Relaxed structures from a DFT study of interstitial N at the metastable form of the coincidence interface of C54 TiSi2(001) with N-terminated TiN(111)

They can include metastable forms and reference structures, such as a clean host or a free molecule. Learned potentials proposed many of the starting structures, and made any amorphous part.

A slab (N77Si80Ti97, net moment 0.3 μB), relaxed in r2SCAN with the first 59 atoms held:
254
Lattice="11.873 4.1324 0 2.3153 12.3972 0 0 0 33.23" pbc="T T F"
Ti 6.681 12.847 12.448
Ti 1.513 0.639 12.522
Ti 5.979 2.877 12.541
Ti 7.616 5.262 12.514
Ti 4.733 5.464 12.549
Ti 12.098 7.407 12.549
Ti 9.21 7.651 12.517
Ti 6.356 7.856 12.505
Ti 3.435 8.077 12.505
Ti 7.928 10.238 12.548
Ti 5.11 10.427 12.481
Ti 3.102 3.053 12.57
Ti 10.534 5.026 12.566
Ti 1.791 5.681 12.616
Ti 10.799 10.035 12.579
Ti 2.23 10.663 12.608
Ti 12.423 12.433 12.615
Ti 9.538 12.677 12.582
Ti 11.206 15.053 12.567
N 4.486 2.087 13.59
N 1.609 2.26 13.645
N 10.602 6.675 13.614
N 7.726 6.929 13.596
N 1.984 7.333 13.628
N 6.113 4.529 13.705
N 6.452 9.472 13.668
N 5.291 12.108 13.702
N 9.004 4.4 13.827
N 9.258 9.31 13.815
N 3.703 9.65 13.781
N 10.833 11.763 13.75
N 7.948 11.984 13.769
N 2.391 12.278 13.806
N 9.711 14.342 13.759
N 12.093 9.033 13.856
N 12.606 14.183 13.867
N 3.217 4.712 14.22
N 4.814 7.095 14.188
Si 4.128 8.533 15.147
Ti 4.155 11.219 15.131
Si 6.618 12.36 15.052
Ti 9.077 11.016 15.167
Si 8.97 5.514 15.3
Ti 6.744 7.011 15.324
Ti 11.276 15.274 15.314
Si 1.839 1.852 15.378
Ti 4.311 2.91 15.352
Si 6.627 4.293 15.409
Si 4.253 5.746 15.351
Ti 11.431 7.12 15.373
Si 9.136 8.355 15.383
Si 6.536 9.832 15.397
Si 11.361 12.067 15.446
Si 13.204 13.62 15.448
Si 9.004 14.188 15.393
Si 11.645 4.557 15.455
Ti 1.834 7.019 15.526
Si 11.561 9.672 15.485
Si 1.997 4.238 15.583
N 4.492 2.131 6.512
N 1.606 2.35 6.519
N 8.991 4.296 6.523
N 6.107 4.516 6.523
N 3.222 4.738 6.53
N 10.604 6.695 6.522
N 7.722 6.906 6.512
N 4.834 7.121 6.518
N 1.954 7.342 6.543
N 12.217 9.093 6.538
N 9.342 9.304 6.518
N 6.456 9.517 6.503
N 3.566 9.732 6.517
N 10.96 11.694 6.539
N 8.079 11.915 6.509
N 5.188 12.133 6.5
N 2.307 12.348 6.519
N 12.568 14.083 6.536
N 9.697 14.304 6.526
Ti 2.987 1.401 7.331
Ti 11.981 5.747 7.349
Ti 9.1 5.964 7.343
Ti 6.218 6.186 7.342
Ti 7.836 8.576 7.332
Ti 4.951 8.792 7.333
Ti 9.45 10.969 7.347
Ti 6.569 11.188 7.317
Ti 3.688 11.401 7.332
Ti 8.185 13.583 7.337
Ti 7.484 3.576 7.351
Ti 4.6 3.795 7.351
Ti 1.721 4.011 7.361
Ti 3.334 6.402 7.363
Ti 10.717 8.356 7.354
Ti 2.071 9.008 7.37
Ti 12.33 10.752 7.383
Ti 11.067 13.358 7.368
Ti 12.682 15.75 7.355
N 1.493 0.676 8.874
N 5.998 2.849 8.875
N 3.106 3.077 8.881
N 10.494 5.024 8.886
N 7.62 5.236 8.879
N 4.72 5.457 8.894
N 1.838 5.677 8.906
N 12.101 7.426 8.885
N 9.222 7.637 8.881
N 6.335 7.842 8.867
N 3.453 8.063 8.886
N 10.834 10.031 8.91
N 7.962 10.245 8.867
N 5.07 10.464 8.857
N 2.19 10.673 8.89
N 12.447 12.419 8.912
N 9.58 12.639 8.891
N 6.693 12.863 8.865
N 11.199 15.027 8.9
Ti 4.495 2.157 10.019
Ti 1.605 2.348 10.042
Ti 9 4.295 10.035
Ti 10.61 6.686 10.038
Ti 7.711 6.893 10.024
Ti 4.83 7.116 10.023
Ti 9.339 9.3 10.03
Ti 6.451 9.513 10.016
Ti 3.571 9.725 10.036
Ti 8.079 11.912 10.008
Ti 5.183 12.124 9.986
Ti 9.697 14.315 10.037
Ti 6.108 4.52 10.07
Ti 3.227 4.74 10.069
Ti 1.955 7.326 10.095
Ti 12.222 9.088 10.064
Ti 10.96 11.697 10.091
Ti 2.311 12.333 10.059
Ti 12.584 14.076 10.069
N 6.578 11.177 11.228
N 2.993 1.411 11.26
N 7.504 3.576 11.299
N 4.599 3.806 11.309
N 1.727 4.014 11.32
N 12.001 5.738 11.29
N 9.12 5.966 11.294
N 6.206 6.178 11.291
N 3.331 6.391 11.327
N 10.719 8.376 11.298
N 7.827 8.576 11.267
N 4.96 8.772 11.256
N 2.069 9.005 11.328
N 9.433 10.984 11.322
N 3.706 11.385 11.295
N 11.063 13.375 11.332
N 8.193 13.595 11.264
N 12.706 15.745 11.328
N 12.322 10.753 11.353
Ti 3.025 9.063 17.382
Ti 7.817 9.075 17.433
Si 7.789 11.813 17.418
Ti 10.168 13.199 17.435
Ti 5.477 13.253 17.376
Si 7.791 3.544 17.543
Ti 5.464 4.989 17.482
Ti 10.213 4.961 17.465
Si 5.428 7.716 17.48
Si 10.206 10.432 17.537
Si 5.451 10.585 17.464
Si 3.004 11.789 17.461
Si 12.57 14.684 17.529
Si 5.508 2.243 17.581
Si 0.785 2.271 17.62
Si 3.119 3.59 17.597
Si 3.151 6.33 17.561
Si 7.915 6.374 17.552
Si 10.185 7.672 17.586
Ti 12.631 9.089 17.648
Si 12.51 11.762 17.693
Ti 0.719 0.795 19.649
Si 3.121 2.192 19.647
Si 5.533 6.379 19.632
Si 3.043 7.724 19.623
Si 7.837 7.699 19.639
Ti 5.447 9.123 19.575
Si 3.117 10.474 19.572
Si 7.864 10.496 19.582
Si 10.153 11.816 19.637
Si 5.381 11.857 19.592
Si 10.221 14.602 19.646
Si 0.696 3.545 19.741
Si 5.44 3.567 19.664
Si 10.139 3.609 19.659
Ti 7.847 4.948 19.674
Ti 3.113 4.969 19.706
Si 10.234 6.346 19.667
Ti 10.22 9.087 19.71
Ti 7.802 13.204 19.654
Ti 12.57 13.247 19.68
Si 12.623 10.48 19.753
Ti 4.264 7 21.738
Si 6.665 8.446 21.671
Si 4.247 9.816 21.734
Ti 6.612 11.173 21.718
Ti 13.743 15.25 21.671
Si 4.249 1.542 21.791
Ti 1.92 2.856 21.833
Ti 6.687 2.896 21.788
Si 4.321 4.243 21.842
Si 1.887 5.633 21.848
Si 6.609 5.6 21.802
Si 11.373 5.666 21.767
Ti 9.017 7.014 21.835
Si 1.918 8.398 21.824
Si 8.977 9.772 21.834
Ti 11.365 11.147 21.819
Si 4.279 12.56 21.808
Si 9.053 12.553 21.808
Si 11.326 13.845 21.826
Si 9.055 4.327 21.893
Si 11.411 8.435 21.877
Si 11.493 4.204 23.697
Si 4.238 8.414 23.731
Si 6.822 9.78 23.811
Si 1.763 4.277 23.936
Si 4.396 5.665 23.874
Ti 6.587 7.14 23.874
Si 8.921 8.44 23.901
Si 6.64 12.565 23.857
Si 8.822 13.888 23.94
Si 13.717 14.019 23.852
Ti 2.008 7.04 24.04
Ti 11.342 7.034 24.014
Si 11.611 9.802 23.972
Ti 4.312 11.139 23.992
Ti 9.002 11.155 24.039
Si 11.612 12.435 23.987
Ti 11.428 15.204 23.957
Si 1.78 1.422 24.066
Ti 4.28 2.928 24.079
Si 6.877 4.105 24.065
Si 9.12 5.483 24.412
N 7.41 5.748 24.948
Si 5.531 8.899 25.709
Si 3.08 9.009 25.707
Si 10.182 9.21 25.7
Si 10.088 12.848 25.695
Si 3.021 5.18 25.791
Ti 11.179 4.956 25.928
Si 6.608 11.064 25.869
Ti 5.777 5.19 25.968
Ti 5.634 13.408 26.011
Ti 12.465 13.792 26.032
Si 1.533 2.918 26.063
Ti 6.677 2.678 26.223
Si 9.012 3.716 26.459
Si 11.144 7.347 26.738
Si 4.222 3.261 26.76

A slab (N76Si80Ti97, net moment 1.5 μB), relaxed in r2SCAN with the first 59 atoms held:
253
Lattice="11.873 4.1324 0 2.3153 12.3972 0 0 0 33.23" pbc="T T F"
Ti 6.681 12.847 12.448
Ti 1.513 0.639 12.522
Ti 5.979 2.877 12.541
Ti 7.616 5.262 12.514
Ti 4.733 5.464 12.549
Ti 12.098 7.407 12.549
Ti 9.21 7.651 12.517
Ti 6.356 7.856 12.505
Ti 3.435 8.077 12.505
Ti 7.928 10.238 12.548
Ti 5.11 10.427 12.481
Ti 3.102 3.053 12.57
Ti 10.534 5.026 12.566
Ti 1.791 5.681 12.616
Ti 10.799 10.035 12.579
Ti 2.23 10.663 12.608
Ti 12.423 12.433 12.615
Ti 9.538 12.677 12.582
Ti 11.206 15.053 12.567
N 4.486 2.087 13.59
N 1.609 2.26 13.645
N 10.602 6.675 13.614
N 7.726 6.929 13.596
N 1.984 7.333 13.628
N 6.113 4.529 13.705
N 6.452 9.472 13.668
N 5.291 12.108 13.702
N 9.004 4.4 13.827
N 9.258 9.31 13.815
N 3.703 9.65 13.781
N 10.833 11.763 13.75
N 7.948 11.984 13.769
N 2.391 12.278 13.806
N 9.711 14.342 13.759
N 12.093 9.033 13.856
N 12.606 14.183 13.867
N 3.217 4.712 14.22
N 4.814 7.095 14.188
Si 4.128 8.533 15.147
Ti 4.155 11.219 15.131
Si 6.618 12.36 15.052
Ti 9.077 11.016 15.167
Si 8.97 5.514 15.3
Ti 6.744 7.011 15.324
Ti 11.276 15.274 15.314
Si 1.839 1.852 15.378
Ti 4.311 2.91 15.352
Si 6.627 4.293 15.409
Si 4.253 5.746 15.351
Ti 11.431 7.12 15.373
Si 9.136 8.355 15.383
Si 6.536 9.832 15.397
Si 11.361 12.067 15.446
Si 13.204 13.62 15.448
Si 9.004 14.188 15.393
Si 11.645 4.557 15.455
Ti 1.834 7.019 15.526
Si 11.561 9.672 15.485
Si 1.997 4.238 15.583
N 4.492 2.131 6.512
N 1.606 2.35 6.52
N 8.991 4.295 6.523
N 6.107 4.516 6.523
N 3.222 4.738 6.53
N 10.604 6.695 6.522
N 7.722 6.906 6.512
N 4.834 7.121 6.518
N 1.954 7.342 6.543
N 12.217 9.093 6.538
N 9.342 9.304 6.518
N 6.456 9.517 6.503
N 3.566 9.732 6.517
N 10.96 11.694 6.539
N 8.079 11.915 6.509
N 5.188 12.133 6.5
N 2.306 12.348 6.519
N 12.568 14.083 6.536
N 9.697 14.304 6.526
Ti 2.987 1.401 7.331
Ti 11.981 5.747 7.349
Ti 9.1 5.964 7.343
Ti 6.218 6.186 7.342
Ti 7.836 8.576 7.332
Ti 4.951 8.792 7.333
Ti 9.45 10.969 7.347
Ti 6.569 11.188 7.317
Ti 3.688 11.401 7.332
Ti 8.185 13.583 7.337
Ti 7.484 3.576 7.351
Ti 4.6 3.795 7.351
Ti 1.721 4.011 7.361
Ti 3.334 6.402 7.363
Ti 10.717 8.356 7.354
Ti 2.071 9.008 7.37
Ti 12.33 10.752 7.383
Ti 11.067 13.358 7.368
Ti 12.682 15.75 7.355
N 1.493 0.676 8.874
N 5.998 2.849 8.876
N 3.106 3.077 8.881
N 10.494 5.024 8.886
N 7.62 5.236 8.879
N 4.72 5.457 8.894
N 1.838 5.677 8.906
N 12.101 7.426 8.885
N 9.222 7.636 8.881
N 6.335 7.842 8.867
N 3.453 8.063 8.886
N 10.834 10.031 8.911
N 7.962 10.245 8.867
N 5.07 10.464 8.858
N 2.19 10.673 8.89
N 12.447 12.419 8.912
N 9.58 12.639 8.891
N 6.693 12.863 8.865
N 11.199 15.027 8.9
Ti 4.495 2.157 10.019
Ti 1.605 2.348 10.043
Ti 9 4.295 10.035
Ti 10.61 6.686 10.038
Ti 7.711 6.892 10.023
Ti 4.83 7.116 10.023
Ti 9.339 9.3 10.03
Ti 6.451 9.513 10.016
Ti 3.571 9.724 10.036
Ti 8.079 11.912 10.008
Ti 5.183 12.124 9.986
Ti 9.697 14.315 10.037
Ti 6.108 4.52 10.07
Ti 3.227 4.74 10.069
Ti 1.956 7.326 10.095
Ti 12.222 9.088 10.064
Ti 10.96 11.697 10.091
Ti 2.312 12.333 10.059
Ti 12.584 14.076 10.069
N 6.578 11.177 11.228
N 2.993 1.411 11.26
N 7.504 3.576 11.299
N 4.599 3.806 11.309
N 1.727 4.014 11.32
N 12.001 5.738 11.29
N 9.12 5.966 11.294
N 6.207 6.177 11.291
N 3.331 6.391 11.328
N 10.719 8.375 11.299
N 7.827 8.576 11.267
N 4.96 8.772 11.256
N 2.069 9.005 11.328
N 9.433 10.984 11.322
N 3.706 11.385 11.295
N 11.064 13.375 11.332
N 8.192 13.595 11.264
N 12.706 15.745 11.328
N 12.322 10.753 11.353
Ti 3.023 9.062 17.377
Ti 7.816 9.075 17.438
Si 7.786 11.809 17.421
Ti 10.166 13.2 17.438
Ti 5.477 13.25 17.377
Si 7.788 3.542 17.546
Ti 5.462 4.985 17.487
Ti 10.212 4.961 17.461
Si 5.427 7.72 17.483
Si 10.205 10.429 17.537
Si 5.454 10.578 17.471
Si 3.005 11.786 17.457
Si 12.569 14.681 17.522
Si 5.507 2.243 17.582
Si 0.787 2.273 17.618
Si 3.118 3.586 17.596
Si 3.148 6.327 17.561
Si 7.911 6.377 17.555
Si 10.187 7.674 17.586
Ti 12.63 9.089 17.648
Si 12.508 11.763 17.691
Ti 0.725 0.79 19.64
Si 3.13 2.188 19.648
Si 10.144 3.603 19.636
Si 5.513 6.38 19.623
Si 3.035 7.732 19.615
Si 7.829 7.703 19.645
Ti 5.448 9.117 19.594
Si 3.116 10.47 19.567
Si 7.866 10.494 19.593
Si 10.147 11.81 19.632
Si 5.387 11.853 19.596
Si 0.701 3.545 19.743
Si 5.448 3.558 19.677
Ti 3.112 4.967 19.705
Ti 7.841 4.955 19.675
Si 10.242 6.34 19.66
Ti 10.209 9.087 19.713
Si 12.603 10.483 19.747
Ti 7.8 13.201 19.652
Ti 12.555 13.251 19.674
Si 10.202 14.602 19.656
Ti 4.251 7.017 21.732
Si 6.655 8.42 21.724
Si 4.227 9.812 21.737
Ti 6.606 11.145 21.726
Ti 13.746 15.271 21.66
Si 4.256 1.519 21.794
Ti 1.933 2.859 21.84
Ti 6.691 2.903 21.828
Si 4.32 4.247 21.847
Si 9.084 4.314 21.811
Si 6.593 5.632 21.785
Si 1.877 5.665 21.823
Si 11.403 5.665 21.761
Ti 9.035 7.03 21.818
Si 1.911 8.41 21.802
Ti 11.357 11.165 21.823
Si 4.281 12.543 21.801
Si 9.05 12.533 21.796
Si 11.319 13.856 21.829
Si 11.412 8.453 21.865
Si 8.966 9.756 21.867
Si 11.461 4.207 23.716
Si 4.251 8.42 23.737
Si 13.675 14.03 23.815
Si 1.76 4.351 23.885
Si 4.354 5.671 23.853
Ti 6.58 7.086 23.886
Si 6.803 9.745 23.861
Si 6.578 12.494 23.851
Si 8.708 13.778 23.881
Ti 11.362 15.285 23.916
Si 6.875 4.476 23.993
Ti 1.979 7.062 24.02
Ti 11.379 7.057 23.978
Si 8.882 8.39 23.971
Si 11.575 9.828 23.971
Ti 4.271 11.134 24.005
Si 11.6 12.49 24.008
Si 1.78 1.383 24.07
Ti 4.187 2.918 24.06
Si 9.132 5.644 24.107
Ti 8.993 11.152 24.063
Si 3.032 9.009 25.683
Si 10.191 9.193 25.717
Si 10.07 12.99 25.678
Si 2.957 5.258 25.796
Si 5.523 8.744 25.762
Ti 6.525 2.819 25.928
Ti 10.921 4.985 25.9
Si 6.475 10.99 25.907
Si 1.669 2.983 26.014
Ti 5.63 5.296 25.971
Ti 5.684 13.413 25.985
Ti 12.406 14.169 26.001
Si 8.526 4.288 26.176
Si 4.174 3.324 26.736
Si 11.286 7.37 26.687

A slab (N77Si80Ti97), relaxed in r2SCAN with the first 59 atoms held:
254
Lattice="11.873 4.1324 0 2.3153 12.3972 0 0 0 33.23" pbc="T T F"
Ti 6.681 12.847 12.448
Ti 1.513 0.639 12.522
Ti 5.979 2.877 12.541
Ti 7.616 5.262 12.514
Ti 4.733 5.464 12.549
Ti 12.098 7.407 12.549
Ti 9.21 7.651 12.517
Ti 6.356 7.856 12.505
Ti 3.435 8.077 12.505
Ti 7.928 10.238 12.548
Ti 5.11 10.427 12.481
Ti 3.102 3.053 12.57
Ti 10.534 5.026 12.566
Ti 1.791 5.681 12.616
Ti 10.799 10.035 12.579
Ti 2.23 10.663 12.608
Ti 12.423 12.433 12.615
Ti 9.538 12.677 12.582
Ti 11.206 15.053 12.567
N 4.486 2.087 13.59
N 1.609 2.26 13.645
N 10.602 6.675 13.614
N 7.726 6.929 13.596
N 1.984 7.333 13.628
N 6.113 4.529 13.705
N 6.452 9.472 13.668
N 5.291 12.108 13.702
N 9.004 4.4 13.827
N 9.258 9.31 13.815
N 3.703 9.65 13.781
N 10.833 11.763 13.75
N 7.948 11.984 13.769
N 2.391 12.278 13.806
N 9.711 14.342 13.759
N 12.093 9.033 13.856
N 12.606 14.183 13.867
N 3.217 4.712 14.22
N 4.814 7.095 14.188
Si 4.128 8.533 15.147
Ti 4.155 11.219 15.131
Si 6.618 12.36 15.052
Ti 9.077 11.016 15.167
Si 8.97 5.514 15.3
Ti 6.744 7.011 15.324
Ti 11.276 15.274 15.314
Si 1.839 1.852 15.378
Ti 4.311 2.91 15.352
Si 6.627 4.293 15.409
Si 4.253 5.746 15.351
Ti 11.431 7.12 15.373
Si 9.136 8.355 15.383
Si 6.536 9.832 15.397
Si 11.361 12.067 15.446
Si 13.204 13.62 15.448
Si 9.004 14.188 15.393
Si 11.645 4.557 15.455
Ti 1.834 7.019 15.526
Si 11.561 9.672 15.485
Si 1.997 4.238 15.583
N 4.492 2.131 6.512
N 1.606 2.35 6.52
N 8.991 4.296 6.523
N 6.107 4.516 6.523
N 3.222 4.738 6.53
N 10.604 6.695 6.522
N 7.722 6.906 6.512
N 4.834 7.121 6.518
N 1.954 7.342 6.543
N 12.217 9.093 6.538
N 9.342 9.304 6.518
N 6.456 9.517 6.503
N 3.566 9.732 6.517
N 10.96 11.694 6.539
N 8.079 11.915 6.509
N 5.188 12.133 6.5
N 2.307 12.348 6.519
N 12.568 14.083 6.536
N 9.697 14.304 6.526
Ti 2.987 1.401 7.331
Ti 11.981 5.747 7.349
Ti 9.1 5.964 7.343
Ti 6.218 6.186 7.341
Ti 7.836 8.576 7.332
Ti 4.951 8.792 7.333
Ti 9.45 10.969 7.348
Ti 6.57 11.188 7.318
Ti 3.688 11.401 7.332
Ti 8.185 13.583 7.337
Ti 7.484 3.576 7.351
Ti 4.6 3.794 7.351
Ti 1.721 4.011 7.361
Ti 3.334 6.402 7.363
Ti 10.717 8.356 7.354
Ti 2.071 9.008 7.37
Ti 12.329 10.751 7.383
Ti 11.067 13.358 7.368
Ti 12.682 15.75 7.355
N 1.493 0.676 8.874
N 5.998 2.849 8.876
N 3.106 3.077 8.881
N 10.495 5.024 8.887
N 7.621 5.236 8.879
N 4.72 5.457 8.894
N 1.838 5.677 8.906
N 12.101 7.426 8.886
N 9.222 7.636 8.881
N 6.335 7.842 8.867
N 3.453 8.063 8.886
N 10.834 10.031 8.91
N 7.962 10.245 8.867
N 5.07 10.464 8.858
N 2.19 10.673 8.89
N 12.447 12.419 8.912
N 9.579 12.639 8.891
N 6.693 12.863 8.865
N 11.199 15.027 8.9
Ti 4.495 2.158 10.019
Ti 1.605 2.348 10.042
Ti 9 4.295 10.035
Ti 10.61 6.686 10.038
Ti 7.711 6.893 10.024
Ti 4.83 7.116 10.023
Ti 9.339 9.3 10.03
Ti 6.451 9.513 10.017
Ti 3.571 9.724 10.036
Ti 8.079 11.912 10.008
Ti 5.183 12.124 9.986
Ti 9.697 14.315 10.037
Ti 6.108 4.52 10.07
Ti 3.228 4.74 10.069
Ti 1.956 7.326 10.096
Ti 12.222 9.088 10.064
Ti 10.96 11.697 10.091
Ti 2.311 12.333 10.059
Ti 12.584 14.076 10.069
N 6.578 11.177 11.228
N 2.993 1.411 11.26
N 7.504 3.576 11.299
N 4.599 3.806 11.309
N 1.728 4.014 11.32
N 12.001 5.738 11.29
N 9.12 5.966 11.294
N 6.207 6.178 11.291
N 3.331 6.391 11.327
N 10.719 8.375 11.299
N 7.827 8.576 11.268
N 4.96 8.772 11.255
N 2.068 9.005 11.328
N 9.433 10.984 11.323
N 3.706 11.385 11.295
N 11.064 13.375 11.332
N 8.193 13.595 11.264
N 12.706 15.745 11.328
N 12.322 10.753 11.353
Ti 3.026 9.072 17.385
Ti 7.819 9.077 17.434
Si 7.788 11.804 17.414
Ti 10.168 13.196 17.433
Ti 5.478 13.252 17.377
Si 7.791 3.543 17.538
Ti 5.463 4.997 17.477
Ti 10.217 4.959 17.467
Si 5.431 7.723 17.494
Si 10.207 10.426 17.536
Si 5.453 10.582 17.478
Si 3.009 11.797 17.475
Si 12.572 14.68 17.522
Si 5.5 2.243 17.567
Si 0.785 2.268 17.626
Si 3.121 3.591 17.593
Si 3.153 6.338 17.553
Si 7.916 6.381 17.552
Si 10.184 7.664 17.587
Ti 12.633 9.088 17.649
Si 12.512 11.758 17.697
Si 3.113 2.193 19.64
Si 5.449 3.575 19.638
Si 10.167 3.588 19.65
Si 5.513 6.381 19.632
Si 3.049 7.729 19.615
Si 7.815 7.709 19.638
Ti 5.448 9.124 19.608
Si 3.111 10.486 19.599
Si 7.862 10.491 19.594
Si 10.163 11.807 19.643
Si 5.382 11.859 19.601
Ti 7.808 13.201 19.622
Si 10.228 14.59 19.632
Ti 0.721 0.799 19.675
Si 0.695 3.548 19.744
Ti 3.099 4.981 19.689
Ti 7.84 4.954 19.667
Si 10.249 6.335 19.669
Ti 10.227 9.081 19.701
Ti 12.566 13.251 19.672
Si 12.63 10.483 19.764
Si 4.268 1.507 21.738
Ti 4.269 7.048 21.741
Ti 6.624 11.163 21.739
Ti 13.742 15.282 21.738
Ti 1.939 2.912 21.838
Ti 6.675 2.881 21.751
Si 4.342 4.272 21.758
Si 9.053 4.259 21.774
Si 6.618 5.63 21.805
Si 11.404 5.655 21.839
Ti 9.029 7.048 21.789
Si 1.943 8.412 21.791
Si 6.681 8.439 21.762
Si 4.22 9.819 21.751
Si 8.963 9.776 21.786
Ti 11.369 11.132 21.839
Si 4.278 12.56 21.831
Si 9.049 12.558 21.782
Si 11.33 13.844 21.834
Si 1.894 5.62 21.859
Si 11.401 8.421 21.891
Si 4.211 5.64 23.818
Si 4.51 8.514 23.833
Si 13.64 13.903 23.83
Si 2.02 1.56 23.923
Ti 4.351 2.881 23.914
Si 11.421 4.243 23.855
Si 8.987 5.656 23.859
Si 8.79 8.483 23.899
Si 6.64 9.755 23.94
Si 6.711 12.609 23.898
Si 8.874 13.943 23.935
Si 6.682 4.226 23.954
Ti 6.587 7.017 23.978
Ti 2.013 7.078 24
Si 11.702 9.691 24.007
Ti 4.309 11.148 24.004
Ti 8.979 11.142 23.957
Si 11.524 12.377 23.983
Ti 11.417 15.27 23.962
Si 1.988 4.294 24.105
Ti 11.334 7.001 24.053
Si 3.12 9.202 25.723
Si 10.08 9.442 25.697
Si 9.904 12.764 25.716
Si 0.662 1.044 25.774
Si 4.371 7.18 25.81
Si 6.994 11.24 25.805
Ti 10.057 4.745 25.94
Ti 5.188 4.861 25.983
Si 7.605 5.635 25.962
Si 9.421 7.238 25.979
Ti 12.397 13.581 26.007
Ti 5.44 13.147 26.071
Ti 7.461 2.993 26.152
Si 2.969 3.341 26.168
N 11.744 15.33 26.15
Si 5.042 2.274 26.491
